Relaxed point defects in TeY6O6N4C2 (P-3m1)

Each is one defect in a periodic cell, named by the atoms that it adds and removes. Nearby atoms may have rearranged, and its site needn't be the most stable one. Unless it was free, the lattice is the bulk crystal's, which may come from another functional.

One interstitial H atom (C32HN64O96Te16Y96, charge -1), relaxed in r2SCAN:
305
Lattice="15.0912 0 0 7.5456 13.0694 0 0 0 23.5208" pbc="T T T"
Te 13.214 3.259 -0.001
Te 16.969 3.259 -0.001
Te 11.322 6.538 -0.002
Te 18.861 6.539 -0.002
Te 9.429 9.814 -0.001
Te 20.754 9.814 -0.001
Te 11.306 13.067 -0.001
Te 15.091 13.065 -0.002
Te 18.876 13.067 -0.001
Y 3.823 2.209 2.229
Y 7.546 2.176 2.233
Y 11.269 2.209 2.229
Y 5.657 5.448 2.233
Y 9.435 5.448 2.233
Y 13.217 5.431 2.235
Y 16.967 5.432 2.234
Y 7.546 8.656 2.228
Y 11.312 8.732 2.235
Y 15.092 8.714 2.227
Y 18.872 8.732 2.235
Y 13.186 11.979 2.233
Y 16.997 11.979 2.234
Y 15.092 2.054 2.28
Y 9.324 12.043 2.279
Y 20.86 12.044 2.279
O 5.679 1.084 2.813
O 9.412 1.084 2.813
O 2.029 1.172 2.816
O 13.063 1.172 2.817
O 15.091 4.34 2.815
O 3.778 4.379 2.813
O 7.546 4.357 2.807
O 11.313 4.378 2.813
O 5.643 7.61 2.813
O 9.448 7.61 2.813
O 13.205 7.624 2.804
O 16.978 7.624 2.804
O 7.546 10.727 2.816
O 11.303 10.901 2.814
O 15.091 10.893 2.804
O 18.879 10.901 2.815
H 0 0.001 3.037
O 3.815 2.203 4.547
O 7.545 2.184 4.524
O 11.276 2.204 4.547
O 5.663 5.443 4.524
O 9.427 5.444 4.523
O 13.203 5.449 4.521
O 16.979 5.449 4.521
O 7.546 8.665 4.546
O 11.319 8.711 4.521
O 15.091 8.713 4.511
O 18.862 8.71 4.521
O 9.449 11.97 4.549
O 13.208 11.981 4.52
O 16.974 11.981 4.521
O 20.732 11.97 4.549
O 15.091 2.199 4.55
Y 1.888 1.091 5.076
Y 5.664 1.091 5.106
Y 9.426 1.092 5.106
Y 13.202 1.091 5.077
Y 3.777 4.361 5.106
Y 7.545 4.357 5.104
Y 11.313 4.361 5.106
Y 15.091 4.359 5.091
Y 5.658 7.618 5.106
Y 9.433 7.618 5.106
Y 13.205 7.625 5.091
Y 16.977 7.625 5.091
Y 7.545 10.889 5.077
Y 11.32 10.891 5.091
Y 15.091 10.891 5.091
Y 18.862 10.891 5.091
N -0.001 0 6.488
N 3.781 0.006 6.492
N 11.309 0.006 6.492
N 1.895 3.273 6.493
N 5.679 3.279 6.506
N 9.41 3.28 6.506
N 13.194 3.273 6.493
N 7.545 6.511 6.507
N 11.321 6.537 6.496
N 15.09 6.546 6.489
N 18.86 6.537 6.495
N 5.659 9.791 6.492
N 9.431 9.791 6.492
N 13.214 9.797 6.489
N 16.967 9.797 6.49
N 15.09 13.065 6.495
C -0.001 0.001 7.717
C 3.776 0.005 7.722
C 7.545 -0.001 7.725
C 11.314 0.005 7.721
C 1.891 3.27 7.722
C 5.67 3.275 7.735
C 9.42 3.275 7.735
C 13.199 3.27 7.722
C 3.772 6.536 7.725
C 7.546 6.522 7.736
C 11.318 6.536 7.726
C 15.091 6.541 7.719
C 5.66 9.797 7.721
C 9.43 9.797 7.721
C 13.209 9.8 7.719
C 16.972 9.8 7.72
N 0 0.001 8.951
N 3.773 0.003 8.955
N 7.546 0.003 8.957
N 11.318 0.003 8.955
N 1.888 3.268 8.955
N 5.661 3.27 8.968
N 9.43 3.27 8.968
N 13.203 3.268 8.955
N 3.775 6.535 8.957
N 7.546 6.534 8.968
N 11.316 6.535 8.958
N 15.091 6.535 8.951
N 5.66 9.801 8.955
N 9.431 9.802 8.954
N 13.205 9.803 8.951
N 16.978 9.803 8.952
Y 3.773 2.18 10.333
Y 7.545 2.179 10.339
Y 11.318 2.179 10.333
Y 15.091 2.178 10.329
Y 5.66 5.446 10.339
Y 9.431 5.446 10.34
Y 13.205 5.445 10.332
Y 16.978 5.445 10.332
Y 7.546 8.714 10.333
Y 11.318 8.715 10.332
Y 15.091 8.714 10.33
Y 18.865 8.714 10.332
Y 9.431 11.982 10.328
Y 13.204 11.982 10.332
Y 16.979 11.982 10.332
Y 20.752 11.982 10.328
O 1.887 1.09 10.921
O 5.659 1.089 10.926
O 9.432 1.089 10.926
O 13.204 1.09 10.922
O 3.772 4.358 10.926
O 7.545 4.357 10.931
O 11.319 4.358 10.926
O 15.091 4.357 10.92
O 5.658 7.626 10.926
O 9.433 7.625 10.926
O 13.205 7.625 10.92
O 16.977 7.625 10.92
O 7.545 10.892 10.922
O 11.318 10.892 10.92
O 15.091 10.892 10.919
O 18.865 10.892 10.92
O 3.773 2.179 12.603
O 7.545 2.178 12.606
O 11.318 2.179 12.603
O 15.091 2.179 12.6
O 5.658 5.447 12.606
O 9.432 5.446 12.606
O 13.206 5.447 12.6
O 16.976 5.447 12.6
O 7.545 8.713 12.603
O 11.319 8.714 12.6
O 15.091 8.714 12.598
O 18.862 8.714 12.6
O 9.432 11.981 12.6
O 13.205 11.98 12.6
O 16.977 11.979 12.6
O 20.75 11.981 12.6
Y 1.885 1.089 13.185
Y 5.658 1.088 13.188
Y 9.432 1.088 13.188
Y 13.205 1.089 13.185
Y 3.77 4.357 13.188
Y 7.545 4.357 13.192
Y 11.32 4.357 13.188
Y 15.091 4.357 13.184
Y 5.658 7.626 13.188
Y 9.433 7.626 13.188
Y 13.205 7.625 13.184
Y 16.976 7.625 13.184
Y 7.545 10.893 13.185
Y 11.318 10.892 13.185
Y 15.091 10.891 13.184
Y 18.864 10.892 13.184
N -0.001 0.001 14.568
N 3.773 -0.001 14.568
N 11.318 0 14.569
N 5.657 3.267 14.572
N 9.432 3.267 14.571
N 13.205 3.268 14.568
N 16.976 3.268 14.568
N 7.545 6.536 14.571
N 11.32 6.537 14.57
N 15.091 6.537 14.569
N 18.861 6.537 14.57
N 9.432 9.803 14.569
N 13.206 9.802 14.569
N 16.976 9.802 14.568
N 20.749 9.803 14.569
N 15.091 13.067 14.57
C 0 0.001 15.8
C 3.774 0 15.8
C 7.546 -0.001 15.801
C 11.318 0 15.8
C 1.886 3.269 15.8
C 5.658 3.268 15.804
C 9.433 3.268 15.803
C 13.205 3.269 15.8
C 7.545 6.536 15.803
C 11.32 6.536 15.802
C 15.091 6.537 15.8
C 18.863 6.536 15.802
C 5.658 9.802 15.8
C 9.433 9.802 15.8
C 13.207 9.802 15.8
C 16.976 9.802 15.8
N 0.001 0.001 17.03
N 3.776 0 17.031
N 7.546 0.001 17.032
N 11.317 0.001 17.031
N 1.888 3.27 17.031
N 5.659 3.268 17.034
N 9.434 3.268 17.034
N 13.205 3.271 17.031
N 3.773 6.536 17.032
N 7.546 6.537 17.033
N 11.319 6.536 17.032
N 15.092 6.538 17.031
N 5.658 9.801 17.031
N 9.434 9.801 17.031
N 13.207 9.802 17.031
N 16.976 9.802 17.03
Y 3.774 2.18 18.424
Y 7.546 2.176 18.425
Y 11.318 2.18 18.424
Y 15.091 2.18 18.423
Y 5.657 5.448 18.425
Y 9.435 5.448 18.425
Y 13.206 5.446 18.424
Y 16.977 5.446 18.424
Y 7.546 8.712 18.423
Y 11.32 8.714 18.424
Y 15.091 8.714 18.423
Y 18.863 8.715 18.424
Y 9.433 11.98 18.422
Y 13.205 11.98 18.424
Y 16.978 11.98 18.423
Y 20.75 11.98 18.422
O 1.888 1.09 18.996
O 5.659 1.087 19.001
O 9.433 1.087 19
O 13.203 1.09 18.997
O 3.771 4.359 19.002
O 7.546 4.357 18.997
O 11.321 4.359 19.001
O 15.092 4.359 18.998
O 5.657 7.626 19.001
O 9.435 7.626 19.001
O 13.207 7.625 19.001
O 16.976 7.625 19
O 7.546 10.889 18.996
O 11.32 10.891 18.998
O 15.091 10.89 19.001
O 18.863 10.891 18.998
O 3.778 2.182 20.704
O 7.545 2.175 20.706
O 11.313 2.181 20.704
O 15.091 2.181 20.7
O 5.656 5.448 20.706
O 9.435 5.447 20.706
O 13.206 5.449 20.707
O 16.976 5.449 20.707
O 7.546 8.708 20.704
O 11.321 8.713 20.707
O 15.091 8.713 20.709
O 18.861 8.713 20.708
O 9.434 11.979 20.699
O 13.206 11.978 20.707
O 16.976 11.978 20.707
O 20.747 11.979 20.699
Y 1.888 1.09 21.289
Y 5.655 1.085 21.296
Y 9.433 1.085 21.295
Y 13.202 1.09 21.289
Y 3.767 4.356 21.297
Y 7.545 4.356 21.282
Y 11.323 4.355 21.297
Y 15.09 4.353 21.295
Y 5.657 7.628 21.295
Y 9.433 7.628 21.296
Y 13.204 7.624 21.292
Y 16.976 7.624 21.292
Y 7.544 10.889 21.289
Y 11.315 10.893 21.295
Y 15.09 10.891 21.292
Y 18.866 10.893 21.294
Te 0 0.001 23.468
Te 5.671 3.275 23.506
Te 9.42 3.274 23.506
Te 7.545 6.522 23.506
Te 15.091 6.536 23.517
Te 13.204 9.802 23.517
Te 16.978 9.803 23.518
